Relaxed crystal structures

ReCl4 (P2/m), relaxed in r2SCAN+rVV10:
{"group": "P2/m", "cell": {"a": 5.761, "b": 3.37, "c": 5.994, "beta": 93.89}, "sites": [["Re", "1a", 0, 0, 0], ["Cl", "2m", 0.2668, 0, 0.3032], ["Cl", "2n", 0.222, 0.5, 0.8238]]}

ReCl5 (I4/m), relaxed in r2SCAN+rVV10:
{"group": "I4/m", "cell": {"a": 7.797, "c": 4.79}, "sites": [["Re", "2a", 0, 0, 0], ["Cl", "2b", 0, 0, 0.5], ["Cl", "8h", 0.2796, 0.0843, 0]]}

PdReCl6 (P-31c), relaxed in r2SCAN+rVV10:
{"group": "P-31c", "cell": {"a": 6.2, "c": 11.445}, "sites": [["Re", "2c", "1/3", "2/3", 0.25], ["Pd", "2d", "2/3", "1/3", 0.25], ["Cl", "12i", 0.3373, 0.3568, 0.3681]]}

PdReCl6 (R-3), relaxed in r2SCAN+rVV10:
{"group": "R-3", "cell": {"a": 5.964, "c": 16.602}, "sites": [["Re", "3a", 0, 0, 0], ["Pd", "3b", 0, 0, 0.5], ["Cl", "18f", 0.328, 0.0116, 0.0809]]}

PdReCl6 (R-3), relaxed in r2SCAN+rVV10:
{"group": "R-3", "cell": {"a": 6.137, "c": 33.367}, "sites": [["Re", "6c", 0, 0, 0.0868], ["Pd", "6c", 0, 0, 0.3335], ["Cl", "18f", 0.327, 0.0011, 0.0432], ["Cl", "18f", 0.6893, -0.0046, 0.1232]]}

PdReCl6 (P21/c), relaxed in r2SCAN+rVV10:
{"group": "P2_1/c", "cell": {"a": 6.136, "b": 8.956, "c": 7.168, "beta": 107.06}, "sites": [["Re", "2a", 0, 0, 0], ["Pd", "2c", 0, 0, 0.5], ["Cl", "4e", 0.1665, 0.2394, 0.0398], ["Cl", "4e", 0.2652, 0.9369, 0.3018], ["Cl", "4e", 0.2612, 0.9343, 0.8298]]}
